Relaxed structures: Pm-3m ScAl3(100) on P31c Ge3N4(10-10)

6 cells of ScAl3(100) on 2 of Ge3N4(10-10), with [010] along [1-210]; the film is strained by +0.6% and −3.0% in the plane and +1.0% along its normal. The learned potential PET-MAD placed the film on the substrate, for up to three pairs of terminations. DFT then relaxed up to 6 Å on each side of the interface, with the rest of the substrate held and the rest of the film rigid, and the same atoms of each slab alone.

The interface (54 Al, 72 Ge, 96 N and 18 Sc atoms), relaxed in r2SCAN+rVV10:
240
Lattice="0 8.2073 0 -11.8711 0 0 0 0 46.08" pbc="T T F"
Ge -6.013 0.799 6.594
Ge -0.078 0.799 6.594
N -10.157 1.063 6.74
N -4.222 1.063 6.74
N -9.619 4.078 6.949
N -3.684 4.078 6.949
N -7.36 1.734 7.224
N -1.425 1.734 7.224
N -11.764 7.285 7.176
N -5.828 7.285 7.176
Ge -9.124 2.467 7.289
Ge -3.189 2.467 7.289
N -8.726 6.63 7.566
N -2.79 6.63 7.566
Ge -10.057 7.738 7.836
Ge -4.122 7.738 7.836
Ge -9.059 4.948 8.412
Ge -3.124 4.948 8.412
Ge -7.123 6.827 8.398
Ge -1.187 6.827 8.398
Ge -7.186 1.698 9.137
Ge -1.251 1.698 9.137
N -7.273 5.161 9.124
N -1.338 5.161 9.124
N -8.803 2.528 9.238
N -2.868 2.528 9.238
N -10.173 0.004 9.61
N -4.238 0.004 9.61
N -11.663 2.604 9.645
N -5.728 2.604 9.645
N -7.145 8.18 9.645
N -1.21 8.18 9.645
N -10.307 5.278 9.788
N -4.372 5.278 9.788
Ge -5.962 4.372 10.125
Ge -0.026 4.372 10.125
Ge -10.144 1.727 10.191
Ge -4.208 1.727 10.191
Ge -10.12 6.816 10.773
Ge -4.184 6.816 10.773
Ge -7.14 7.851 11.417
Ge -1.205 7.851 11.417
N -11.611 6.886 11.834
N -5.676 6.886 11.834
N -6.308 4.104 11.949
N -0.373 4.104 11.949
N -8.644 6.915 11.851
N -2.708 6.915 11.851
N -10.255 1.777 12.02
N -4.32 1.777 12.02
N -7.288 1.226 12.339
N -1.352 1.226 12.339
Ge -5.936 2.436 12.628
Ge -0.001 2.436 12.628
Ge -5.936 5.526 13.053
Ge -0.001 5.526 13.053
Ge -8.904 1.423 13.213
Ge -2.968 1.423 13.213
Ge -8.904 6.54 13.638
Ge -2.968 6.54 13.638
N -10.255 5.329 13.928
N -4.32 5.329 13.928
N -7.288 5.88 14.246
N -1.352 5.88 14.246
N -9.276 0 14.318
N -3.34 0 14.318
N -11.611 2.811 14.415
N -8.644 2.782 14.432
N -5.676 2.811 14.415
N -2.708 2.782 14.432
Ge -10.109 3.767 14.886
Ge -4.173 3.767 14.886
Ge -7.141 2.712 15.495
Ge -1.206 2.712 15.495
Ge -8.904 0.245 16.102
Ge -2.968 0.245 16.102
Ge -7.141 5.831 16.078
Ge -1.206 5.831 16.078
N -7.288 1.101 16.369
N -1.352 1.101 16.369
N -10.104 4.104 16.687
N -7.136 4.104 16.687
N -4.168 4.104 16.687
N -1.201 4.104 16.687
N -11.611 6.717 16.704
N -8.644 6.717 16.67
N -5.676 6.717 16.704
N -2.708 6.717 16.67
N -10.255 1.101 17.005
N -4.32 1.101 17.005
Ge -5.936 0.245 17.272
Ge -0.001 0.245 17.272
Ge -10.109 5.831 17.296
Ge -4.173 5.831 17.296
Ge -10.109 2.712 17.879
Ge -4.173 2.712 17.879
Ge -7.141 3.767 18.488
Ge -1.206 3.767 18.488
N -11.611 2.782 18.942
N -5.676 2.782 18.942
N -8.644 2.811 18.959
N -2.708 2.811 18.959
N -6.308 0 19.056
N -0.373 0 19.056
N -10.255 5.88 19.128
N -4.32 5.88 19.128
N -7.288 5.329 19.446
N -1.352 5.329 19.446
Ge -5.936 6.54 19.736
Ge -0.001 6.54 19.736
Ge -5.936 1.423 20.161
Ge -0.001 1.423 20.161
Ge -8.904 5.526 20.321
Ge -2.968 5.526 20.321
Ge -8.904 2.436 20.746
Ge -2.968 2.436 20.746
N -10.255 1.226 21.035
N -4.32 1.226 21.035
N -7.288 1.777 21.354
N -1.352 1.777 21.354
N -9.276 4.104 21.426
N -3.34 4.104 21.426
N -11.611 6.915 21.523
N -8.644 6.886 21.54
N -5.676 6.915 21.523
N -2.708 6.886 21.54
Ge -10.112 7.867 21.963
Ge -4.171 7.873 21.95
Ge -7.14 6.833 22.607
Ge -1.2 6.835 22.629
Ge -7.16 1.73 23.187
Ge -1.211 1.76 23.186
Ge -2.969 4.347 23.213
Ge -8.931 4.383 23.218
N -7.312 5.248 23.553
N -1.38 5.243 23.578
N -10.104 0.028 23.723
N -4.177 0.01 23.727
N -11.617 2.702 23.724
N -7.077 0.005 23.815
N -1.19 0.041 23.794
N -8.648 2.642 23.781
N -5.696 2.622 23.812
N -2.739 2.62 23.808
N -10.262 5.266 24.143
N -4.333 5.172 24.15
Ge -10.159 1.749 24.302
Ge -4.216 1.702 24.392
Ge -5.983 4.325 24.426
Ge -11.861 4.371 24.478
Ge -4.07 6.825 24.882
Ge -10.136 6.906 24.989
Ge -7.051 7.766 25.612
Ge -1.223 8.023 25.637
N -10.245 1.689 26.115
N -5.468 6.931 26.148
N -11.591 7.081 26.135
N -2.76 7.139 26.096
N -8.725 7.197 26.125
N -4.333 1.633 26.288
N -6.268 4.091 26.265
N -0.111 4.135 26.301
N -1.417 1.494 26.433
N -7.202 1.002 26.796
Ge -11.718 2.433 27.003
Ge -5.974 2.412 27.025
Ge -2.797 2.739 26.98
Ge -9.141 0.618 27.118
Al -5.194 5.318 27.116
Sc -3.921 8.003 27.476
Sc -11.559 5.638 27.561
Sc -3.149 4.691 29.033
Sc -7.302 0.8 29.092
Sc -7.225 4.626 29.113
Sc -11.098 0.611 29.176
Al -9.361 2.86 29.302
Al -9.195 6.694 29.332
Al -5.084 2.623 29.411
Al -1.187 2.687 29.351
Al -1.459 6.95 29.358
Al -5.176 0.609 31.118
Al -1.184 4.788 31.145
Al -7.137 6.803 31.128
Al -1.303 0.654 31.208
Al -9.235 4.753 31.233
Al -5.216 4.772 31.179
Al -11.177 6.786 31.209
Al -3.303 6.809 31.173
Al -9.185 0.632 31.263
Al -11.146 2.7 31.29
Al -7.218 2.703 31.258
Al -3.205 2.693 31.274
Al -5.229 2.689 33.248
Al -9.171 6.802 33.25
Sc -11.159 0.631 33.338
Sc -7.203 0.629 33.288
Sc -3.239 0.639 33.301
Al -9.177 2.7 33.314
Al -1.269 2.704 33.317
Sc -11.177 4.765 33.328
Sc -7.169 4.763 33.29
Sc -3.259 4.758 33.302
Al -5.222 6.802 33.305
Al -1.281 6.799 33.271
Al -9.181 0.646 35.364
Al -5.224 0.646 35.364
Al -1.267 0.646 35.364
Al -11.162 2.696 35.367
Al -7.205 2.696 35.367
Al -3.248 2.696 35.367
Al -9.181 4.75 35.364
Al -5.224 4.75 35.364
Al -1.267 4.75 35.364
Al -11.162 6.8 35.367
Al -7.205 6.8 35.367
Al -3.248 6.8 35.367
Sc -11.163 0.644 37.406
Sc -7.206 0.644 37.406
Sc -3.249 0.644 37.406
Sc -11.163 4.747 37.406
Sc -7.206 4.747 37.406
Sc -3.249 4.747 37.406
Al -9.184 2.697 37.465
Al -5.227 2.697 37.465
Al -1.27 2.697 37.465
Al -9.184 6.801 37.465
Al -5.227 6.801 37.465
Al -1.27 6.801 37.465
Al -9.185 0.647 39.54
Al -5.228 0.647 39.54
Al -1.271 0.647 39.54
Al -11.163 2.696 39.529
Al -7.205 2.696 39.529
Al -3.248 2.696 39.529
Al -9.185 4.75 39.54
Al -5.228 4.75 39.54
Al -1.271 4.75 39.54
Al -11.163 6.799 39.529
Al -7.205 6.799 39.529
Al -3.248 6.799 39.529

The strained slab of Pm-3m ScAl3(100) alone (54 Al and 18 Sc atoms), relaxed in r2SCAN+rVV10:
72
Lattice="0 8.2073 0 -11.8711 0 0 0 0 24" pbc="T T F"
Sc -11.173 0.654 6.777
Sc -7.216 0.654 6.777
Sc -3.259 0.654 6.777
Sc -11.173 4.758 6.777
Sc -7.216 4.758 6.777
Sc -3.259 4.758 6.777
Al -9.195 2.706 6.911
Al -5.238 2.706 6.911
Al -1.281 2.706 6.911
Al -9.195 6.81 6.911
Al -5.238 6.81 6.911
Al -1.281 6.81 6.911
Al -9.195 0.654 8.863
Al -5.237 0.654 8.863
Al -1.28 0.654 8.863
Al -11.173 2.706 8.863
Al -7.216 2.706 8.863
Al -3.259 2.706 8.863
Al -9.195 4.758 8.863
Al -5.238 4.758 8.863
Al -1.28 4.758 8.863
Al -11.173 6.81 8.863
Al -7.216 6.81 8.863
Al -3.259 6.81 8.863
Sc -11.173 0.654 10.944
Sc -7.216 0.654 10.944
Sc -3.259 0.654 10.944
Sc -11.173 4.757 10.944
Sc -7.216 4.757 10.944
Sc -3.259 4.757 10.944
Al -9.195 2.706 10.955
Al -5.238 2.706 10.955
Al -1.281 2.706 10.955
Al -9.195 6.809 10.955
Al -5.238 6.809 10.955
Al -1.281 6.809 10.955
Al -9.193 0.655 13.003
Al -5.236 0.655 13.003
Al -1.279 0.655 13.003
Al -11.175 2.705 13.006
Al -7.218 2.705 13.006
Al -3.261 2.705 13.006
Al -9.193 4.758 13.003
Al -5.236 4.758 13.003
Al -1.279 4.758 13.003
Al -11.175 6.808 13.006
Al -7.218 6.808 13.006
Al -3.261 6.808 13.006
Sc -11.176 0.653 15.045
Sc -7.219 0.653 15.045
Sc -3.262 0.653 15.045
Sc -11.176 4.756 15.045
Sc -7.219 4.756 15.045
Sc -3.262 4.756 15.045
Al -9.196 2.706 15.104
Al -5.239 2.706 15.104
Al -1.282 2.706 15.104
Al -9.196 6.81 15.104
Al -5.239 6.81 15.104
Al -1.282 6.81 15.104
Al -9.197 0.655 17.179
Al -5.24 0.655 17.179
Al -1.283 0.655 17.179
Al -11.175 2.704 17.168
Al -7.218 2.704 17.168
Al -3.261 2.704 17.168
Al -9.197 4.759 17.179
Al -5.24 4.759 17.179
Al -1.283 4.759 17.179
Al -11.175 6.808 17.168
Al -7.218 6.808 17.168
Al -3.261 6.808 17.168

The interface (54 Al, 72 Ge, 96 N and 18 Sc atoms), relaxed in r2SCAN+rVV10:
240
Lattice="0 8.2073 0 -11.8711 0 0 0 0 46.08" pbc="T T F"
Ge -6.013 0.799 6.829
Ge -0.078 0.799 6.829
N -10.157 1.063 6.975
N -4.222 1.063 6.975
N -9.619 4.078 7.184
N -3.684 4.078 7.184
N -11.764 7.285 7.411
N -5.828 7.285 7.411
N -7.36 1.734 7.459
N -1.425 1.734 7.459
Ge -9.124 2.467 7.524
Ge -3.189 2.467 7.524
N -8.726 6.63 7.801
N -2.79 6.63 7.801
Ge -10.057 7.738 8.07
Ge -4.122 7.738 8.07
Ge -9.059 4.948 8.647
Ge -3.124 4.948 8.647
Ge -7.123 6.827 8.633
Ge -1.187 6.827 8.633
Ge -7.186 1.698 9.372
Ge -1.251 1.698 9.372
N -7.273 5.161 9.359
N -1.338 5.161 9.359
N -8.803 2.528 9.473
N -2.868 2.528 9.473
N -10.173 0.004 9.845
N -4.238 0.004 9.845
N -11.663 2.604 9.88
N -5.728 2.604 9.88
N -7.145 8.18 9.88
N -1.21 8.18 9.88
N -10.307 5.278 10.023
N -4.372 5.278 10.023
Ge -10.144 1.727 10.426
Ge -4.208 1.727 10.426
Ge -5.962 4.372 10.359
Ge -0.026 4.372 10.359
Ge -10.12 6.816 11.008
Ge -4.184 6.816 11.008
Ge -7.14 7.851 11.652
Ge -1.205 7.851 11.652
N -11.611 6.886 12.069
N -8.644 6.915 12.086
N -5.676 6.886 12.069
N -2.708 6.915 12.086
N -6.308 4.104 12.183
N -0.373 4.104 12.183
N -10.255 1.777 12.255
N -4.32 1.777 12.255
N -7.288 1.226 12.573
N -1.352 1.226 12.573
Ge -5.936 2.436 12.863
Ge -0.001 2.436 12.863
Ge -5.936 5.526 13.288
Ge -0.001 5.526 13.288
Ge -8.904 1.423 13.448
Ge -2.968 1.423 13.448
Ge -8.904 6.54 13.873
Ge -2.968 6.54 13.873
N -10.255 5.329 14.163
N -4.32 5.329 14.163
N -7.288 5.88 14.481
N -1.352 5.88 14.481
N -9.276 0 14.553
N -3.34 0 14.553
N -11.611 2.811 14.65
N -5.676 2.811 14.65
N -8.644 2.782 14.667
N -2.708 2.782 14.667
Ge -10.109 3.767 15.121
Ge -4.173 3.767 15.121
Ge -7.141 2.712 15.73
Ge -1.206 2.712 15.73
Ge -8.904 0.245 16.337
Ge -2.968 0.245 16.337
Ge -7.141 5.831 16.313
Ge -1.206 5.831 16.313
N -7.288 1.101 16.604
N -1.352 1.101 16.604
N -10.104 4.104 16.922
N -7.136 4.104 16.922
N -4.168 4.104 16.922
N -1.201 4.104 16.922
N -11.611 6.717 16.939
N -8.644 6.717 16.905
N -5.676 6.717 16.939
N -2.708 6.717 16.905
N -10.255 1.101 17.24
N -4.32 1.101 17.24
Ge -5.936 0.245 17.507
Ge -0.001 0.245 17.507
Ge -10.109 5.831 17.531
Ge -4.173 5.831 17.531
Ge -10.109 2.712 18.114
Ge -4.173 2.712 18.114
Ge -7.141 3.767 18.723
Ge -1.206 3.767 18.723
N -11.611 2.782 19.177
N -8.644 2.811 19.194
N -5.676 2.782 19.177
N -2.708 2.811 19.194
N -6.308 0 19.291
N -0.373 0 19.291
N -10.255 5.88 19.363
N -4.32 5.88 19.363
N -7.288 5.329 19.681
N -1.352 5.329 19.681
Ge -5.936 6.54 19.971
Ge -0.001 6.54 19.971
Ge -5.936 1.423 20.395
Ge -0.001 1.423 20.395
Ge -8.904 5.526 20.556
Ge -2.968 5.526 20.556
Ge -8.904 2.436 20.981
Ge -2.968 2.436 20.981
N -10.255 1.226 21.27
N -4.32 1.226 21.27
N -7.288 1.777 21.588
N -1.352 1.777 21.588
N -9.276 4.104 21.66
N -3.34 4.104 21.66
N -11.611 6.915 21.758
N -8.644 6.886 21.775
N -5.676 6.915 21.758
N -2.708 6.886 21.775
Ge -10.104 7.859 22.247
Ge -4.175 7.872 22.255
Ge -7.141 6.841 22.816
Ge -1.207 6.873 22.837
Ge -7.119 1.767 23.396
Ge -1.209 1.769 23.395
Ge -8.88 4.37 23.433
Ge -2.95 4.388 23.439
N -11.54 2.654 23.748
N -7.267 5.234 23.681
N -1.337 5.266 23.689
N -5.602 2.646 23.897
N -7.09 0.037 23.973
N -8.642 2.625 23.95
N -2.694 2.646 24.025
N -4.112 -0.001 24.088
N -1.174 0.059 24.077
N -10.075 8.152 24.078
Ge -11.826 4.318 24.444
N -10.208 5.2 24.427
N -4.286 5.266 24.367
Ge -10.136 1.732 24.498
Ge -5.881 4.349 24.5
Ge -4.172 1.755 24.638
Ge -4.171 6.836 25.345
Ge -10.071 6.787 25.385
Ge -7.173 8.088 25.779
Ge -1.195 8.012 25.897
N -0.677 4.018 26.079
N -6.324 4.192 26.239
N -10.427 1.873 26.275
N -7.447 1.528 26.437
N -2.608 6.811 26.441
N -8.451 6.851 26.401
N -4.404 1.876 26.47
N -11.645 6.877 26.476
N -5.688 7.099 26.455
Al -1.176 5.555 26.826
Al -6.935 5.687 26.942
N -1.417 1.209 27.089
Ge -6.045 2.606 27.096
Ge -0.08 2.623 27.059
Ge -8.964 2.121 27.399
Ge -3.313 1.626 27.934
Al -3.034 6.82 28.465
Al -8.411 6.932 28.535
Al -11.207 6.658 28.71
Al -5.662 7.424 28.651
Al -9.24 4.468 28.948
Al -1.082 0.552 28.955
Al -9.672 0.754 29.309
Al -6.964 2.794 29.34
Al -1.43 4.873 29.3
Al -11.406 2.865 29.401
Sc -3.578 0.697 30.599
Sc -3.61 4.886 31.044
Sc -7.431 0.63 31.134
Al -1.592 2.811 31.148
Al -1.537 6.871 31.131
Sc -7.431 4.904 31.165
Al -9.447 6.883 31.203
Sc -11.464 0.728 31.296
Al -9.365 2.765 31.259
Sc -11.354 4.862 31.265
Al -5.49 2.782 31.408
Al -5.488 6.906 31.369
Al -5.443 0.726 33.206
Al -1.617 0.762 33.188
Al -3.506 2.793 33.199
Al -1.57 4.849 33.214
Al -3.489 6.911 33.18
Al -9.431 0.731 33.267
Al -11.45 2.81 33.264
Al -7.465 2.777 33.261
Al -9.419 4.849 33.265
Al -5.481 4.849 33.254
Al -11.455 6.888 33.263
Al -7.474 6.905 33.258
Sc -11.429 0.74 35.308
Sc -7.472 0.74 35.308
Sc -3.515 0.74 35.308
Al -9.451 2.792 35.309
Al -5.494 2.792 35.309
Al -1.537 2.792 35.309
Sc -11.429 4.843 35.308
Sc -7.472 4.843 35.308
Sc -3.515 4.843 35.308
Al -9.451 6.896 35.309
Al -5.494 6.896 35.309
Al -1.537 6.896 35.309
Al -9.45 0.744 37.39
Al -5.492 0.744 37.39
Al -1.535 0.744 37.39
Al -11.43 2.793 37.391
Al -7.473 2.793 37.391
Al -3.516 2.793 37.391
Al -9.45 4.848 37.39
Al -5.492 4.848 37.39
Al -1.535 4.848 37.39
Al -11.43 6.897 37.391
Al -7.473 6.897 37.391
Al -3.516 6.897 37.391
Sc -11.429 0.741 39.419
Sc -7.472 0.741 39.419
Sc -3.515 0.741 39.419
Al -9.451 2.795 39.436
Al -5.494 2.795 39.436
Al -1.537 2.795 39.436
Sc -11.429 4.845 39.419
Sc -7.472 4.845 39.419
Sc -3.515 4.845 39.419
Al -9.451 6.898 39.436
Al -5.494 6.898 39.436
Al -1.537 6.898 39.436

The strained slab of Pm-3m ScAl3(100) alone (54 Al and 18 Sc atoms), relaxed in r2SCAN+rVV10:
72
Lattice="0 8.2073 0 -11.8711 0 0 0 0 24" pbc="T T F"
Al -9.501 0.911 6.827
Al -5.544 0.911 6.827
Al -1.587 0.911 6.827
Al -11.48 2.962 6.848
Al -7.523 2.962 6.848
Al -3.566 2.962 6.848
Al -9.501 5.014 6.827
Al -5.544 5.014 6.827
Al -1.587 5.014 6.827
Al -11.48 7.066 6.848
Al -7.523 7.066 6.848
Al -3.566 7.066 6.848
Sc -11.479 0.91 8.944
Sc -7.522 0.91 8.944
Sc -3.565 0.91 8.944
Al -9.501 2.962 8.887
Al -5.544 2.962 8.887
Al -1.587 2.962 8.887
Sc -11.479 5.014 8.944
Sc -7.522 5.014 8.944
Sc -3.565 5.014 8.944
Al -9.501 7.066 8.887
Al -5.544 7.066 8.887
Al -1.587 7.066 8.887
Al -9.501 0.91 11.001
Al -5.544 0.91 11.001
Al -1.587 0.91 11.001
Al -11.479 2.962 10.993
Al -7.522 2.962 10.993
Al -3.565 2.962 10.993
Al -9.501 5.014 11.001
Al -5.544 5.014 11.001
Al -1.587 5.014 11.001
Al -11.479 7.066 10.993
Al -7.522 7.066 10.993
Al -3.565 7.066 10.993
Sc -11.479 0.91 13.052
Sc -7.522 0.91 13.052
Sc -3.565 0.91 13.052
Al -9.5 2.963 13.052
Al -5.543 2.963 13.052
Al -1.586 2.963 13.052
Sc -11.479 5.013 13.052
Sc -7.522 5.013 13.052
Sc -3.565 5.013 13.052
Al -9.5 7.066 13.052
Al -5.543 7.066 13.052
Al -1.586 7.066 13.052
Al -9.499 0.914 15.133
Al -5.542 0.914 15.133
Al -1.585 0.914 15.133
Al -11.48 2.963 15.134
Al -7.523 2.963 15.134
Al -3.565 2.963 15.134
Al -9.499 5.018 15.133
Al -5.542 5.018 15.133
Al -1.585 5.018 15.133
Al -11.48 7.067 15.134
Al -7.523 7.067 15.134
Al -3.565 7.067 15.134
Sc -11.479 0.911 17.163
Sc -7.521 0.911 17.163
Sc -3.564 0.911 17.163
Al -9.5 2.965 17.179
Al -5.543 2.965 17.179
Al -1.586 2.965 17.179
Sc -11.479 5.015 17.163
Sc -7.521 5.015 17.163
Sc -3.564 5.015 17.163
Al -9.5 7.068 17.179
Al -5.543 7.068 17.179
Al -1.586 7.068 17.179
